Relaxed point defects in Cd2SnSiAs4 (I-4)

Each is one defect in a periodic cell, named by the atoms that it adds and removes. Nearby atoms may have rearranged, and its site needn't be the most stable one. Unless it was free, the lattice is the bulk crystal's, which may come from another functional.

Co in place of one Si atom (As24Cd12CoSi5Sn6, charge -3, atomic moments summing to 1.8 μB), relaxed in r2SCAN+rVV10:
48
Lattice="3.0002 -9.0007 -5.7235 3.0002 9.0007 -5.7235 9.0007 -3.0002 5.7235" pbc="T T T"
Cd 5.999 -0.009 -11.398
Cd 6.111 -3.096 -8.703
Si 9.011 -0.057 -8.589
Cd 5.956 3.017 -8.468
As 4.429 -4.619 -7.251
As 7.649 -1.441 -7.272
As 4.366 1.332 -7.161
Sn 5.977 -6.119 -5.734
Cd 3.027 -2.99 -5.729
Cd 9.088 -3.032 -5.731
Sn 6.131 0.014 -5.71
Cd 8.946 2.898 -5.716
Cd 3.016 3.109 -5.713
Sn 5.872 5.969 -5.707
As 7.334 -4.394 -4.255
As 4.651 -1.584 -4.213
As 10.661 -1.605 -4.163
As 4.732 4.259 -4.165
As 4.588 -7.623 -4.094
As 13.402 -4.413 -4.125
As 7.279 1.699 -4.143
Cd 8.931 0.055 -2.997
Cd 9.015 -5.994 -2.944
Si 5.977 -3.02 -2.895
Si 11.95 3.007 -2.879
Si 12.035 -2.998 -2.847
Cd 2.989 0.002 -2.825
Cd 9.034 6.018 -2.787
Co 6.016 3.003 -2.712
As 7.41 -7.64 -1.568
As 1.328 -1.606 -1.569
As 7.371 -1.618 -1.576
As 4.577 1.615 -1.561
As 10.567 1.626 -1.567
As 10.675 -10.341 -1.522
As 10.61 -4.368 -1.543
As 4.615 -4.331 -1.483
As 7.439 4.392 -1.549
Sn 9.012 -9.001 -0.013
Sn 8.979 -2.977 -0.029
Cd 5.918 -0.004 -0.038
Sn 9.019 3.081 -0.029
As 10.365 -7.367 1.533
As 7.598 -4.619 1.484
As 4.354 -1.437 1.517
As 10.374 -1.36 1.504
As 7.658 1.372 1.459
Si 9.029 0.04 2.845

Co in place of one Si atom (As24Cd12CoSi5Sn6, charge -2, atomic moments summing to 2.5 μB), loosely relaxed in r2SCAN+rVV10:
48
Lattice="3.0002 -9.0007 -5.7235 3.0002 9.0007 -5.7235 9.0007 -3.0002 5.7235" pbc="T T T"
Cd 6.008 -0.012 -11.41
Cd 6.039 -3.06 -8.648
Si 8.998 -0.039 -8.589
Cd 5.969 3.019 -8.502
As 7.639 -1.425 -7.264
As 4.403 -4.651 -7.232
As 4.372 1.346 -7.183
Sn 6.007 -6.09 -5.728
Cd 3.025 -2.987 -5.731
Cd 9.08 -3.034 -5.731
Sn 6.09 -0.005 -5.719
Cd 8.988 2.925 -5.722
Sn 5.922 5.988 -5.726
As 7.347 -4.384 -4.233
As 13.38 -4.399 -4.156
As 4.649 -1.597 -4.202
As 10.662 -1.612 -4.18
As 7.341 1.63 -4.181
As 4.666 4.345 -4.198
As 4.602 -7.614 -4.126
Cd 9.013 -5.996 -2.933
Si 5.995 -3.011 -2.877
Cd 8.977 0.02 -2.939
Co 5.995 2.991 -2.879
Si 12.024 -2.999 -2.843
Cd 3.044 0.032 -2.81
Cd 8.968 5.983 -2.779
As 7.409 -7.644 -1.561
As 1.367 -1.603 -1.564
As 10.584 1.655 -1.558
As 7.352 4.318 -1.562
As 10.643 -10.371 -1.522
As 10.607 -4.367 -1.534
As 4.626 -4.347 -1.493
As 7.378 -1.62 -1.541
As 4.643 1.667 -1.547
Sn 9.019 -8.996 -0.008
Sn 8.99 -2.983 -0.007
Cd 5.931 0 -0.017
Cd 11.987 0.08 0.003
Sn 8.984 3.062 -0.025
As 10.375 -7.364 1.532
As 7.603 -4.603 1.509
As 4.354 -1.417 1.522
As 10.381 -1.377 1.526
As 7.652 1.366 1.486
Si 8.974 -5.983 2.842
Si 9.013 0.008 2.853

Co in place of one Si atom (As24Cd12CoSi5Sn6, atomic moments summing to 1 μB), loosely relaxed in r2SCAN+rVV10:
48
Lattice="3.0002 -9.0007 -5.7235 3.0002 9.0007 -5.7235 9.0007 -3.0002 5.7235" pbc="T T T"
Cd 6.021 -3.028 -8.615
Cd 5.99 3.025 -8.554
As 4.398 -4.634 -7.263
As 7.629 -1.382 -7.267
As 4.381 1.367 -7.235
Sn 6.014 -6.049 -5.772
Cd 9.045 -3.015 -5.759
Cd 3.002 -8.99 -5.712
Cd 3.014 -2.99 -5.737
Sn 6.031 0.021 -5.703
Cd 9.015 2.985 -5.713
Sn 5.974 5.947 -5.691
As 7.369 -4.395 -4.252
As 4.618 -7.593 -4.186
As 13.378 -4.381 -4.192
As 4.641 -1.616 -4.206
As 10.646 -1.624 -4.21
As 4.674 4.254 -4.154
As 7.315 1.701 -4.143
Si 5.986 -8.99 -2.872
Cd 8.996 -6.001 -2.905
Si 6.006 -3.015 -2.895
Cd 8.989 0.008 -2.904
Si 11.99 3.001 -2.869
Si 12.005 -3.006 -2.843
Cd 2.99 -0.048 -2.817
Co 5.996 2.988 -2.844
Cd 8.987 6.05 -2.812
As 7.378 -1.624 -1.556
As 4.635 1.648 -1.641
As 7.35 4.324 -1.637
As 10.64 -10.342 -1.526
As 7.389 -7.629 -1.529
As 4.636 -4.367 -1.512
As 10.601 -4.376 -1.533
As 1.36 -1.658 -1.496
As 10.589 1.643 -1.545
Sn 9.012 -8.989 -0.002
Sn 8.993 -2.99 -0.006
Cd 5.972 0.002 -0.04
Cd 11.963 0.004 -0.002
Sn 8.99 3.061 -0.037
As 10.374 -7.366 1.524
As 4.348 -1.369 1.508
As 10.373 -1.399 1.547
As 7.632 1.393 1.472
As 7.61 -4.59 1.552
Si 9.002 0.018 2.835

Co in place of one Si atom (As24Cd12CoSi5Sn6, charge +2, atomic moments summing to 0.7 μB), relaxed in r2SCAN+rVV10:
48
Lattice="3.0002 -9.0007 -5.7235 3.0002 9.0007 -5.7235 9.0007 -3.0002 5.7235" pbc="T T T"
Cd 5.998 -0.009 -11.424
Cd 5.962 -3.028 -8.605
Si 8.986 -0.004 -8.58
As 7.614 -1.408 -7.288
As 4.394 -4.654 -7.242
As 4.388 1.372 -7.24
Sn 6.021 -6.027 -5.733
Cd 3.026 -2.99 -5.721
Cd 9.02 -3.003 -5.737
Sn 6.037 -0.001 -5.715
Sn 5.983 5.969 -5.716
As 4.634 -7.619 -4.189
As 7.382 -4.384 -4.221
As 13.347 -4.38 -4.205
As 4.66 -1.614 -4.188
As 10.645 -1.636 -4.207
As 4.681 4.299 -4.155
As 7.324 1.684 -4.144
Cd 2.998 -6 -2.864
Cd 8.979 -6.009 -2.873
Si 6.026 -3.011 -2.861
Cd 3.033 -0.016 -2.85
Cd 9.022 0.003 -2.89
Co 5.98 2.983 -2.907
Si 11.99 -3.017 -2.822
As 7.268 4.279 -1.654
As 4.732 1.71 -1.594
As 10.631 -10.371 -1.508
As 7.382 -7.65 -1.511
As 4.627 -4.382 -1.528
As 10.598 -4.392 -1.512
As 1.39 -1.616 -1.505
As 7.396 -1.615 -1.538
As 10.599 1.666 -1.547
Sn 9.02 -8.995 0.012
Cd 6.027 -6.012 -0.005
Sn 9.008 -2.991 0.015
Cd 6 -0.023 0.013
Cd 11.952 0.004 -0.015
Sn 8.958 3.029 -0.024
As 10.383 -7.365 1.536
As 7.62 -4.607 1.548
As 4.345 -1.382 1.516
As 7.624 1.39 1.513
As 10.384 -1.38 1.559
Si 9.017 -5.98 2.867
Cd 5.989 -2.97 2.866
Si 8.991 -0.003 2.862

Mn in place of one Si atom (As24Cd12MnSi5Sn6, charge +3, atomic moments summing to 3.5 μB), relaxed in r2SCAN+rVV10:
48
Lattice="3.0002 -9.0007 -5.7235 3.0002 9.0007 -5.7235 9.0007 -3.0002 5.7235" pbc="T T T"
Cd 5.959 -3.033 -8.615
Si 9.009 -0.018 -8.567
Cd 6.002 2.995 -8.546
As 7.611 -1.42 -7.298
As 4.386 -4.637 -7.244
As 4.37 1.364 -7.234
Cd 3.002 -8.991 -5.715
Sn 5.994 -6.029 -5.707
Cd 3.012 -3.015 -5.713
Cd 9.006 -3.027 -5.73
Sn 6.047 -0.017 -5.733
Sn 12.019 -0.002 -5.695
Cd 9.011 2.982 -5.726
As 4.619 -7.626 -4.163
As 7.371 -4.383 -4.209
As 13.371 -4.363 -4.212
As 10.647 -1.658 -4.208
As 4.654 -1.62 -4.21
As 7.385 1.591 -4.196
As 4.628 4.393 -4.234
Cd 8.994 -6.024 -2.876
Si 6.018 -3.006 -2.855
Cd 3.03 -0.011 -2.875
Cd 9.031 -0.027 -2.888
Mn 5.979 2.993 -2.898
Si 12.005 -3.038 -2.821
Si 11.991 3.022 -2.844
As 10.584 1.651 -1.556
As 7.374 4.358 -1.57
As 10.623 -10.363 -1.525
As 7.392 -7.638 -1.52
As 4.621 -4.358 -1.518
As 10.589 -4.391 -1.519
As 1.378 -1.589 -1.543
As 7.393 -1.614 -1.535
As 4.633 1.641 -1.521
Sn 2.97 -2.978 -0.014
Sn 9.012 -2.982 0.015
Cd 6.008 -0.012 0.008
Cd 11.954 0.022 -0.024
Sn 8.987 3.018 0.002
As 7.628 -4.613 1.519
As 4.364 -1.376 1.516
As 10.394 -1.37 1.546
As 7.635 1.382 1.517
As 10.372 -7.357 1.558
Cd 6.007 -2.979 2.854
Si 9.005 -0.003 2.861

Mn in place of one Si atom (As24Cd12MnSi5Sn6, charge +1, atomic moments summing to 2.3 μB), loosely relaxed in r2SCAN+rVV10:
48
Lattice="3.0002 -9.0007 -5.7235 3.0002 9.0007 -5.7235 9.0007 -3.0002 5.7235" pbc="T T T"
Cd 6.007 0.001 -11.436
Cd 5.965 -3.008 -8.599
Si 8.987 0.002 -8.589
Cd 5.983 3.011 -8.554
As 7.626 -1.404 -7.281
As 4.385 -4.633 -7.243
As 4.376 1.362 -7.227
Sn 5.981 -6.016 -5.711
Cd 3.002 -2.987 -5.717
Cd 9.021 -3.001 -5.728
Sn 6.017 -0.028 -5.736
As 4.61 -7.611 -4.174
As 7.377 -4.391 -4.217
As 13.364 -4.371 -4.207
As 4.655 -1.629 -4.188
As 10.658 -1.628 -4.214
As 7.358 1.598 -4.193
As 4.639 4.381 -4.213
Cd 8.994 -6.007 -2.876
Si 6.016 -3.021 -2.861
Cd 3.024 -0.026 -2.855
Cd 9.028 -0.026 -2.884
Mn 5.981 2.988 -2.895
Si 12 -3.009 -2.842
As 10.6 1.65 -1.555
As 7.366 4.334 -1.575
As 10.633 -10.361 -1.511
As 7.389 -7.641 -1.527
As 4.632 -4.385 -1.511
As 10.609 -4.379 -1.526
As 1.374 -1.62 -1.525
As 7.392 -1.628 -1.536
As 4.645 1.659 -1.525
Sn 9.016 -8.989 -0.002
Cd 6.028 -6.02 0.007
Sn 2.993 -2.999 -0.02
Sn 9.01 -2.994 0.005
Cd 6.001 -0.037 0.009
Cd 11.954 0.005 -0.01
Sn 9.001 3.01 -0.006
As 10.378 -7.376 1.533
As 7.625 -4.604 1.538
As 4.349 -1.382 1.526
As 7.629 1.384 1.511
As 10.38 -1.383 1.554
Si 9.006 -5.993 2.849
Cd 6.009 -2.96 2.865
Si 8.998 0.002 2.859

Mn in place of one Si atom (As24Cd12MnSi5Sn6, charge -1, atomic moments summing to 3.7 μB), loosely relaxed in r2SCAN+rVV10:
48
Lattice="3.0002 -9.0007 -5.7235 3.0002 9.0007 -5.7235 9.0007 -3.0002 5.7235" pbc="T T T"
Cd 6.009 -0.006 -11.416
Cd 6.062 -3.077 -8.6
Si 8.996 -0.042 -8.58
Cd 5.949 3.023 -8.5
As 4.399 -4.637 -7.228
As 7.656 -1.437 -7.243
As 4.361 1.344 -7.194
Sn 5.971 5.997 -5.75
Sn 5.944 -6.074 -5.665
Cd 3.012 -2.977 -5.727
Cd 9.086 -3.044 -5.712
Sn 6.058 -0.028 -5.746
As 7.378 1.635 -4.291
As 4.627 4.345 -4.301
As 7.352 -4.391 -4.227
As 4.639 -1.594 -4.198
As 10.656 -1.609 -4.171
As 4.57 -7.63 -4.092
As 13.42 -4.392 -4.123
Cd 9.028 -6.003 -2.937
Si 6.002 -3.003 -2.89
Cd 8.961 0.024 -2.915
Si 12.018 -3.004 -2.84
Cd 2.994 -0.008 -2.813
Mn 5.991 2.986 -2.845
Cd 9.031 6.025 -2.796
As 7.433 -7.658 -1.582
As 10.563 1.66 -1.57
As 10.662 -10.351 -1.51
As 4.637 -4.353 -1.523
As 10.602 -4.367 -1.539
As 1.348 -1.627 -1.545
As 7.363 -1.608 -1.543
As 4.514 1.638 -1.488
As 7.471 4.38 -1.515
Cd 6.047 -6.047 -0.054
Sn 9.016 -9.002 -0.003
Sn 8.991 -2.976 -0.015
Cd 5.924 0.006 -0.016
Cd 11.928 0.03 -0.036
Sn 9.036 3.068 0.023
As 10.374 -7.368 1.526
As 7.614 -4.597 1.502
As 4.359 -1.418 1.535
As 10.37 -1.383 1.534
As 7.66 1.37 1.469
Si 8.976 -5.995 2.835
Si 9.014 0.02 2.856

Mn in place of one Si atom (As24Cd12MnSi5Sn6, charge -3, atomic moments summing to 3.8 μB), loosely relaxed in r2SCAN+rVV10:
48
Lattice="3.0002 -9.0007 -5.7235 3.0002 9.0007 -5.7235 9.0007 -3.0002 5.7235" pbc="T T T"
Cd 6.072 -3.032 -8.62
Cd 5.906 3.017 -8.497
As 4.409 -4.633 -7.256
As 7.696 -1.44 -7.243
As 4.397 1.276 -7.17
Cd 9.006 2.923 -5.77
Sn 5.936 -6.086 -5.709
Cd 2.999 -3.065 -5.657
Sn 6.108 -0.065 -5.729
Sn 11.947 -0.104 -5.748
Cd 9.113 -2.994 -5.597
As 7.41 1.55 -4.251
As 4.614 4.44 -4.306
As 7.314 -4.397 -4.236
As 4.653 -1.622 -4.198
As 4.519 -7.605 -4.138
As 13.411 -4.37 -4.119
As 10.624 -1.647 -3.957
Cd 9.022 -6.018 -2.96
Si 5.976 -8.985 -2.874
Si 5.971 -3.045 -2.855
Cd 3.03 0.048 -2.876
Mn 6.018 3.023 -2.855
Si 11.989 -3.069 -2.769
Cd 8.919 -0.013 -2.841
Cd 9.048 6.001 -2.8
As 10.714 -10.326 -1.636
As 7.398 -7.613 -1.623
As 1.346 -1.537 -1.591
As 10.565 1.701 -1.606
As 10.606 -4.466 -1.481
As 4.579 -4.358 -1.481
As 7.312 -1.65 -1.49
As 4.561 1.612 -1.458
As 7.455 4.446 -1.451
Cd 12.03 0.123 -0.141
Cd 11.95 -11.967 -0.019
Sn 9.011 -2.989 -0.027
Sn 2.912 -2.929 -0.047
Sn 9.053 3.092 0.002
Cd 5.924 0.009 0.054
As 10.485 -1.346 1.391
As 10.307 -7.407 1.543
As 7.619 -4.61 1.466
As 7.715 1.37 1.462
As 4.328 -1.414 1.562
Si 8.992 -5.96 2.819
Si 9.103 -0.027 2.772

Mn in place of one Si atom (As24Cd12MnSi5Sn6, charge -2, atomic moments summing to 4.4 μB), relaxed in r2SCAN+rVV10:
48
Lattice="3.0002 -9.0007 -5.7235 3.0002 9.0007 -5.7235 9.0007 -3.0002 5.7235" pbc="T T T"
Cd 6.013 -0.011 -11.416
Cd 6.041 -3.05 -8.637
Si 9.001 -0.047 -8.584
Cd 5.949 3.016 -8.487
As 7.658 -1.448 -7.262
As 4.402 -4.637 -7.233
As 4.369 1.335 -7.168
Cd 9.009 2.919 -5.761
Sn 5.919 6.026 -5.755
Sn 5.958 -6.086 -5.692
Cd 3.014 -2.986 -5.729
Cd 9.086 -3.015 -5.686
Sn 6.089 -0.044 -5.744
As 7.399 1.557 -4.262
As 4.606 4.417 -4.285
As 7.338 -4.388 -4.227
As 4.643 -1.602 -4.202
As 10.679 -1.598 -4.154
As 4.58 -7.627 -4.096
As 13.405 -4.384 -4.131
Cd 9.03 -5.993 -2.946
Si 5.985 -3.016 -2.874
Cd 8.97 -0.004 -2.93
Mn 5.994 2.991 -2.861
Si 12.03 -2.997 -2.84
Cd 3.014 0.026 -2.839
Cd 9.019 5.998 -2.78
As 7.433 -7.652 -1.587
As 1.346 -1.594 -1.592
As 10.564 1.658 -1.584
As 10.663 -10.353 -1.519
As 10.608 -4.363 -1.539
As 4.613 -4.347 -1.494
As 7.364 -1.626 -1.536
As 4.548 1.6 -1.459
As 7.447 4.396 -1.473
Sn 9.019 -8.999 -0.011
Sn 8.988 -2.982 -0.012
Cd 5.929 -0.02 0.015
Cd 11.964 0.085 -0.034
Sn 9.034 3.069 0.002
As 10.373 -7.37 1.529
As 7.601 -4.61 1.488
As 4.352 -1.438 1.544
As 10.378 -1.363 1.508
As 7.667 1.373 1.475
Si 8.964 -5.989 2.827
Si 9.021 0.02 2.849

Mn in place of one Si atom (As24Cd12MnSi5Sn6, atomic moments summing to 3 μB), loosely relaxed in r2SCAN+rVV10:
48
Lattice="3.0002 -9.0007 -5.7235 3.0002 9.0007 -5.7235 9.0007 -3.0002 5.7235" pbc="T T T"
Cd 6.015 -3.017 -8.598
Cd 5.98 3.018 -8.536
As 4.395 -4.624 -7.255
As 7.644 -1.395 -7.262
As 4.382 1.357 -7.214
Cd 3.008 -8.986 -5.711
Sn 5.979 -6.047 -5.74
Cd 9.046 -3.018 -5.739
Sn 6.025 -0.026 -5.715
Cd 9.02 2.978 -5.718
Sn 5.981 5.986 -5.708
As 4.604 -7.602 -4.159
As 7.368 -4.405 -4.24
As 13.399 -4.37 -4.173
As 4.633 -1.635 -4.197
As 10.658 -1.633 -4.198
As 7.361 1.609 -4.198
As 4.63 4.338 -4.214
Si 5.992 -8.993 -2.863
Cd 9.009 -6.004 -2.9
Si 6.002 -3.028 -2.886
Cd 9.002 -0.026 -2.889
Si 11.981 2.988 -2.87
Si 12.015 -3.009 -2.836
Cd 2.956 -0.073 -2.834
Mn 6.007 2.992 -2.813
As 4.54 1.585 -1.577
As 7.468 4.407 -1.579
As 10.662 -10.321 -1.513
As 7.401 -7.633 -1.533
As 4.628 -4.371 -1.504
As 10.609 -4.376 -1.531
As 1.34 -1.66 -1.505
As 7.372 -1.638 -1.545
As 10.58 1.633 -1.549
Sn 9.01 -8.994 0.003
Cd 12 -5.999 -0.002
Sn 8.995 -2.997 -0.007
Cd 5.976 -0.002 -0.029
Cd 11.955 0.004 -0.007
Sn 9.028 3.06 -0.012
As 10.369 -7.378 1.535
As 7.617 -4.599 1.541
As 4.358 -1.37 1.523
As 10.368 -1.395 1.541
As 7.643 1.398 1.47
Si 9.011 0.029 2.836
Cd 6.049 -2.915 2.898

Fe in place of one Si atom (As24Cd12FeSi5Sn6, charge -2, atomic moments summing to 3.5 μB), loosely relaxed in r2SCAN+rVV10:
48
Lattice="3.0002 -9.0007 -5.7235 3.0002 9.0007 -5.7235 9.0007 -3.0002 5.7235" pbc="T T T"
Cd 6.012 -0.01 -11.41
Cd 6.03 -3.06 -8.635
Si 8.997 -0.044 -8.587
Cd 5.949 3.013 -8.49
As 7.646 -1.439 -7.268
As 4.397 -4.65 -7.232
As 4.37 1.335 -7.166
Sn 5.982 -6.096 -5.711
Cd 3.019 -2.99 -5.729
Cd 9.084 -3.032 -5.723
Sn 6.099 -0.024 -5.722
Cd 8.984 2.918 -5.727
Sn 5.922 6.008 -5.745
As 7.346 -4.388 -4.235
As 4.652 -1.611 -4.205
As 10.666 -1.611 -4.17
As 7.352 1.607 -4.189
As 4.65 4.378 -4.224
As 4.585 -7.619 -4.104
As 13.394 -4.392 -4.143
Cd 9.015 -5.998 -2.935
Si 5.995 -3.023 -2.875
Cd 8.985 0.013 -2.928
Fe 5.991 2.999 -2.864
Si 12.028 -2.998 -2.839
Cd 3.039 0.026 -2.839
Cd 8.994 6.004 -2.797
As 7.41 -7.647 -1.566
As 1.36 -1.589 -1.581
As 10.587 1.658 -1.566
As 10.648 -10.36 -1.518
As 4.618 -4.354 -1.495
As 10.608 -4.368 -1.537
As 7.375 -1.625 -1.544
As 4.608 1.643 -1.517
As 7.401 4.352 -1.539
Sn 9.013 -8.995 -0.007
Sn 8.99 -2.983 -0.012
Cd 5.933 -0.007 -0.012
Cd 11.986 0.087 -0.007
Sn 9.009 3.067 -0.014
As 10.371 -7.366 1.532
As 7.603 -4.606 1.495
As 4.353 -1.417 1.524
As 10.379 -1.368 1.514
As 7.654 1.372 1.478
Si 8.972 -5.979 2.835
Si 9.011 0.014 2.847

Fe in place of one Si atom (As24Cd12FeSi5Sn6, atomic moments summing to 3.5 μB), loosely relaxed in r2SCAN+rVV10:
48
Lattice="3.0002 -9.0007 -5.7235 3.0002 9.0007 -5.7235 9.0007 -3.0002 5.7235" pbc="T T T"
Cd 6.007 -0.001 -11.424
Cd 6.029 -3.058 -8.592
Si 8.991 -0.027 -8.58
Cd 5.966 3.02 -8.532
As 7.64 -1.418 -7.25
As 4.395 -4.641 -7.234
As 4.368 1.36 -7.212
Sn 5.966 -6.05 -5.682
Cd 3.011 -2.977 -5.727
Cd 9.068 -3.033 -5.73
Sn 6.031 -0.023 -5.733
Sn 5.989 5.988 -5.742
As 4.65 4.33 -4.256
As 7.37 -4.39 -4.225
As 13.4 -4.384 -4.154
As 4.641 -1.61 -4.191
As 10.656 -1.619 -4.191
As 7.34 1.653 -4.237
As 4.592 -7.624 -4.129
Cd 9.014 -6.01 -2.913
Si 6.011 -3.012 -2.884
Cd 8.986 0.012 -2.902
Si 12.01 -3.006 -2.837
Cd 3.014 -0.015 -2.816
Fe 5.987 2.993 -2.848
As 7.412 -7.652 -1.556
As 10.575 1.663 -1.564
As 7.428 4.351 -1.563
As 10.646 -10.355 -1.511
As 4.638 -4.369 -1.525
As 10.602 -4.373 -1.537
As 1.362 -1.628 -1.529
As 7.373 -1.61 -1.546
As 4.574 1.668 -1.525
Sn 9.016 -8.995 0
Cd 6.033 -6.04 -0.025
Sn 8.999 -2.982 -0.009
Cd 5.941 -0.011 -0.015
Cd 11.933 0.014 -0.022
Sn 9.014 3.048 0.018
As 10.378 -7.368 1.525
As 7.619 -4.598 1.512
As 4.356 -1.405 1.533
As 10.374 -1.389 1.545
As 7.643 1.367 1.479
Si 8.993 -5.99 2.839
Cd 6.023 -2.972 2.905
Si 9.005 0.01 2.858

Fe in place of one Si atom (As24Cd12FeSi5Sn6, charge +2, atomic moments summing to 2.2 μB), relaxed in r2SCAN+rVV10:
48
Lattice="3.0002 -9.0007 -5.7235 3.0002 9.0007 -5.7235 9.0007 -3.0002 5.7235" pbc="T T T"
Cd 6.004 0 -11.44
Cd 5.963 -3.008 -8.603
Si 8.979 0.007 -8.589
Cd 5.988 3.007 -8.567
As 7.624 -1.415 -7.29
As 4.393 -4.63 -7.249
As 4.377 1.361 -7.238
Sn 5.993 -6.012 -5.72
Cd 3.005 -2.981 -5.714
Cd 9.017 -2.989 -5.72
Sn 6.018 -0.022 -5.74
Sn 5.993 5.985 -5.737
As 4.613 -7.61 -4.191
As 7.38 -4.388 -4.219
As 13.365 -4.368 -4.213
As 4.664 -1.622 -4.181
As 10.655 -1.622 -4.214
As 7.346 1.615 -4.192
As 4.643 4.351 -4.21
Cd 8.99 -6.007 -2.869
Si 6.024 -3.019 -2.853
Cd 3.019 -0.034 -2.851
Cd 9.022 -0.023 -2.879
Fe 5.989 2.991 -2.9
Si 11.995 -3.014 -2.844
As 10.587 1.651 -1.554
As 7.342 4.33 -1.581
As 10.631 -10.365 -1.511
As 7.383 -7.638 -1.527
As 4.631 -4.391 -1.516
As 10.606 -4.378 -1.523
As 1.374 -1.624 -1.516
As 7.393 -1.619 -1.531
As 4.681 1.676 -1.543
Sn 9.016 -8.986 -0.003
Cd 6.034 -6.011 0.006
Sn 9.009 -2.994 0.018
Cd 6.006 -0.046 0.023
Cd 11.947 -0.009 -0.021
Sn 8.991 3.016 -0.004
As 10.383 -7.374 1.531
As 4.341 -1.388 1.53
As 7.627 1.389 1.513
As 7.622 -4.611 1.551
As 10.389 -1.376 1.564
Si 9.012 -6.001 2.857
Cd 6.01 -2.96 2.859
Si 8.995 0.001 2.866

Fe in place of one Si atom (As24Cd12FeSi5Sn6, charge -4, atomic moments summing to 2.1 μB), loosely relaxed in r2SCAN+rVV10:
48
Lattice="3.0002 -9.0007 -5.7235 3.0002 9.0007 -5.7235 9.0007 -3.0002 5.7235" pbc="T T T"
Cd 5.993 -0.012 -11.395
Cd 6.106 -3.114 -8.711
Si 9.018 -0.084 -8.604
Cd 5.941 3.026 -8.435
As 7.671 -1.472 -7.298
As 4.427 -4.622 -7.228
As 4.356 1.324 -7.14
Cd 8.94 2.904 -5.753
Sn 5.969 -6.139 -5.711
Cd 3.023 -2.981 -5.719
Cd 9.084 -3.028 -5.71
Sn 6.173 0.015 -5.722
Sn 5.812 5.959 -5.727
As 7.323 -4.39 -4.253
As 4.659 -1.566 -4.226
As 10.673 -1.607 -4.161
As 4.712 4.225 -4.156
As 4.569 -7.636 -4.065
As 13.41 -4.419 -4.115
As 7.308 1.714 -4.14
Cd 8.964 0.071 -3.013
Cd 9.01 -5.991 -2.949
Si 5.974 -3.005 -2.897
Si 12.041 -3.001 -2.844
Cd 3.034 0.049 -2.847
Cd 9.011 5.983 -2.776
Fe 6.019 2.988 -2.732
As 7.401 -7.645 -1.584
As 7.392 -1.602 -1.606
As 1.334 -1.544 -1.612
As 10.575 1.659 -1.569
As 10.667 -10.356 -1.524
As 10.608 -4.369 -1.547
As 4.611 -4.308 -1.481
As 4.621 1.621 -1.518
As 7.409 4.369 -1.513
Sn 9.01 -8.996 -0.018
Sn 8.975 -2.969 -0.031
Cd 5.937 -0.042 -0.025
Cd 11.994 0.119 -0.009
Sn 9.016 3.073 -0.005
As 10.359 -7.359 1.54
As 7.581 -4.62 1.466
As 4.347 -1.473 1.497
As 10.372 -1.344 1.501
As 7.66 1.357 1.479
Si 8.948 -5.954 2.836
Si 9.035 0.035 2.865

Fe in place of one Si atom (As24Cd12FeSi5Sn6, charge -3, atomic moments summing to 2.7 μB), loosely relaxed in r2SCAN+rVV10:
48
Lattice="3.0002 -9.0007 -5.7235 3.0002 9.0007 -5.7235 9.0007 -3.0002 5.7235" pbc="T T T"
Cd 6.009 -0.018 -11.39
Cd 6.049 -3.08 -8.664
Si 8.998 -0.064 -8.586
Cd 5.951 3.029 -8.467
As 7.649 -1.455 -7.268
As 4.416 -4.66 -7.22
As 4.363 1.339 -7.161
Sn 6.006 -6.137 -5.717
Cd 3.037 -2.984 -5.733
Cd 9.093 -3.038 -5.716
Sn 6.131 0.003 -5.725
Cd 8.986 2.911 -5.748
Sn 5.874 5.98 -5.734
As 7.336 -4.387 -4.243
As 4.66 -1.583 -4.213
As 10.672 -1.607 -4.17
As 7.355 1.65 -4.183
As 4.652 4.321 -4.199
As 4.583 -7.622 -4.081
As 13.388 -4.406 -4.127
Cd 9.015 -5.989 -2.95
Cd 8.971 0.028 -2.968
Si 5.995 -3.007 -2.884
Fe 6.005 2.996 -2.864
Si 12.03 -2.996 -2.839
Cd 3.047 0.042 -2.814
Cd 8.975 5.984 -2.765
As 7.42 -7.655 -1.578
As 1.351 -1.579 -1.589
As 4.651 1.648 -1.551
As 10.566 1.668 -1.57
As 7.361 4.337 -1.551
As 10.655 -10.372 -1.513
As 10.605 -4.366 -1.535
As 4.625 -4.327 -1.49
As 7.382 -1.613 -1.55
Sn 9.023 -8.995 -0.008
Sn 8.986 -2.976 -0.012
Cd 5.919 -0.01 -0.012
Cd 11.972 0.107 -0.016
Sn 8.985 3.084 -0.015
As 10.373 -7.354 1.533
As 7.59 -4.601 1.49
As 4.342 -1.44 1.516
As 10.38 -1.367 1.518
As 7.658 1.361 1.485
Si 8.958 -5.97 2.835
Si 9.019 0.014 2.861

Fe in place of one Si atom (As24Cd12FeSi5Sn6, charge -1, atomic moments summing to 4.2 μB), loosely relaxed in r2SCAN+rVV10:
48
Lattice="3.0002 -9.0007 -5.7235 3.0002 9.0007 -5.7235 9.0007 -3.0002 5.7235" pbc="T T T"
Cd 6.01 -0.004 -11.425
Cd 6.013 -3.037 -8.621
Si 8.997 -0.028 -8.588
Cd 5.965 3.011 -8.519
As 7.642 -1.423 -7.265
As 4.39 -4.638 -7.239
As 4.375 1.348 -7.188
Sn 5.977 -6.057 -5.713
Cd 3.008 -2.988 -5.726
Cd 9.067 -3.016 -5.715
Sn 6.059 -0.036 -5.731
Cd 9.003 2.937 -5.729
Sn 5.952 6.01 -5.745
As 7.355 -4.39 -4.226
As 13.385 -4.381 -4.163
As 4.643 -1.617 -4.195
As 10.665 -1.611 -4.178
As 7.362 1.583 -4.213
As 4.635 4.396 -4.233
As 4.6 -7.618 -4.135
Cd 9.014 -6 -2.918
Si 5.998 -3.021 -2.872
Cd 8.991 -0.001 -2.908
Fe 5.992 2.995 -2.872
Si 12.019 -2.999 -2.841
Cd 3.026 0.01 -2.837
Cd 9.008 6.011 -2.811
As 7.408 -7.645 -1.558
As 1.363 -1.607 -1.56
As 10.59 1.651 -1.562
As 10.646 -10.357 -1.519
As 4.621 -4.365 -1.501
As 10.608 -4.368 -1.535
As 7.374 -1.628 -1.538
As 4.599 1.64 -1.508
As 7.41 4.361 -1.532
Sn 9.015 -8.995 -0.008
Sn 8.994 -2.988 -0.008
Cd 5.95 -0.016 -0.002
Cd 11.972 0.055 -0.005
Sn 9.014 3.045 -0.009
As 10.373 -7.372 1.53
As 7.612 -4.609 1.507
As 4.355 -1.411 1.531
As 10.376 -1.378 1.527
As 7.649 1.376 1.485
Si 8.982 -5.99 2.838
Si 9.008 0.011 2.849
